Relaxed crystal structures

Cs2Bi2MnS5 (Pnma), relaxed in r2SCAN+rVV10:
{"group": "Pnma", "cell": {"a": 15.835, "b": 4.121, "c": 18.279}, "sites": [["Cs", "4c", 0.0069, 0.25, 0.1232], ["Cs", "4c", 0.4626, 0.25, 0.883], ["Bi", "4c", 0.2528, 0.25, 0.517], ["Bi", "4c", 0.2923, 0.25, 0.1975], ["Mn", "4c", 0.2082, 0.25, 0.855], ["S", "4c", 0.1067, 0.25, 0.7558], ["S", "4c", 0.1391, 0.25, 0.9722], ["S", "4c", 0.2124, 0.25, 0.3445], ["S", "4c", 0.3186, 0.25, 0.6491], ["S", "4c", 0.3653, 0.25, 0.0615]]}

CsMnF3 (P63/mmc), relaxed in r2SCAN+rVV10:
{"group": "P6_3/mmc", "cell": {"a": 6.18, "c": 15.002}, "sites": [["Cs", "2b", 0, 0, 0.25], ["Cs", "4f", "1/3", "2/3", 0.0968], ["Mn", "2a", 0, 0, 0], ["Mn", "4f", "1/3", "2/3", 0.8484], ["F", "6h", 0.5212, 0.0424, 0.25], ["F", "12k", 0.8345, 0.669, 0.079]]}

CsMnF4 (P4/n), relaxed in r2SCAN+rVV10:
{"group": "P4/n", "origin": 2, "cell": {"a": 7.902, "c": 6.263}, "sites": [["Cs", "2b", 0.25, 0.75, 0.5], ["Cs", "2c", 0.25, 0.25, 0.4416], ["Mn", "4d", 0, 0, 0], ["F", "8g", 0.234, -0.0037, 0.0515], ["F", "8g", -0.0346, -0.0265, 0.2862]]}

Cs2ZnMn2Te4 (P42/nnm), relaxed in r2SCAN+rVV10:
{"group": "P4_2/nnm", "origin": 1, "cell": {"a": 6.371, "c": 15.269}, "sites": [["Cs", "4f", 0.75, 0.75, 0.75], ["Mn", "4c", 0, 0.5, 0], ["Zn", "2a", 0, 0, 0], ["Te", "8m", 0.2449, 0.2449, 0.1007]]}

Cs2ZnMn2S4 (P42/nnm), relaxed in r2SCAN+rVV10:
{"group": "P4_2/nnm", "origin": 1, "cell": {"a": 5.77, "c": 13.889}, "sites": [["Cs", "4f", 0.75, 0.75, 0.75], ["Mn", "4c", 0, 0.5, 0], ["Zn", "2a", 0, 0, 0], ["S", "8m", 0.2402, 0.2402, 0.0936]]}

Cs2MgMn2Te4 (P42/nnm), relaxed in r2SCAN:
{"group": "P4_2/nnm", "origin": 1, "cell": {"a": 6.509, "c": 15.528}, "sites": [["Cs", "4f", 0.75, 0.75, 0.75], ["Mn", "4c", 0, 0.5, 0], ["Mg", "2a", 0, 0, 0], ["Te", "8m", 0.2509, 0.2509, 0.0993]]}

Cs2CdMn2S4 (P42/nnm), relaxed in r2SCAN+rVV10:
{"group": "P4_2/nnm", "origin": 1, "cell": {"a": 5.869, "c": 13.957}, "sites": [["Cs", "4f", 0.75, 0.75, 0.75], ["Mn", "4c", 0, 0.5, 0], ["Cd", "2a", 0, 0, 0], ["S", "8m", 0.2566, 0.2566, 0.0953]]}

Cs2BeMn2S4 (P42/nnm), relaxed in r2SCAN+rVV10:
{"group": "P4_2/nnm", "origin": 1, "cell": {"a": 5.715, "c": 13.787}, "sites": [["Cs", "4f", 0.75, 0.75, 0.75], ["Mn", "4c", 0, 0.5, 0], ["Be", "2a", 0, 0, 0], ["S", "8m", 0.2213, 0.2213, 0.09]]}

Cs2BeMn2Te4 (P42/nnm), relaxed in r2SCAN+rVV10:
{"group": "P4_2/nnm", "origin": 1, "cell": {"a": 6.359, "c": 15.102}, "sites": [["Cs", "4f", 0.75, 0.75, 0.75], ["Mn", "4c", 0, 0.5, 0], ["Be", "2a", 0, 0, 0], ["Te", "8m", 0.2304, 0.2304, 0.0982]]}

Cs2BeMn2Se4 (P42/nnm), relaxed in r2SCAN:
{"group": "P4_2/nnm", "origin": 1, "cell": {"a": 6.016, "c": 14.413}, "sites": [["Cs", "4f", 0.75, 0.75, 0.75], ["Mn", "4c", 0, 0.5, 0], ["Be", "2a", 0, 0, 0], ["Se", "8m", 0.2227, 0.2227, 0.0924]]}

CsMnI3 (P63/mmc), relaxed in r2SCAN+rVV10:
{"group": "P6_3/mmc", "cell": {"a": 8.132, "c": 6.827}, "sites": [["Cs", "2d", "1/3", "2/3", 0.75], ["Mn", "2a", 0, 0, 0], ["I", "6h", 0.1656, 0.3312, 0.25]]}

CsMnPO4 (Pna21), relaxed in r2SCAN+rVV10:
{"group": "Pna2_1", "cell": {"a": 9.166, "b": 9.477, "c": 5.549}, "sites": [["Cs", "4a", 0.4962, 0.7197, 0.25], ["Mn", "4a", 0.317, 0.0806, 0.262], ["P", "4a", 0.2014, 0.416, 0.2605], ["O", "4a", 0.2585, 0.2755, 0.3624], ["O", "4a", 0.2633, 0.4413, 0.0051], ["O", "4a", 0.2524, 0.5369, 0.4271], ["O", "4a", 0.0343, 0.4119, 0.2497]]}

Cs2BeMn2Te4 (Ibam), relaxed in r2SCAN+rVV10:
{"group": "Ibam", "cell": {"a": 6.288, "b": 12.325, "c": 15.311}, "sites": [["Cs", "8j", 0.2263, 0.3714, 0], ["Be", "4a", 0, 0, 0.25], ["Mn", "8g", 0, 0.2648, 0.25], ["Te", "16k", 0.2213, 0.1181, 0.1531]]}

Cs2BeMn2Te4 (P42/mcm), relaxed in r2SCAN+rVV10:
{"group": "P4_2/mcm", "cell": {"a": 6.354, "c": 15.064}, "sites": [["Cs", "4j", 0.2617, 0.2617, 0.5], ["Be", "2b", 0, 0, 0.25], ["Mn", "4e", 0, 0.5, 0.25], ["Te", "8o", 0.2287, 0.2287, 0.1512]]}
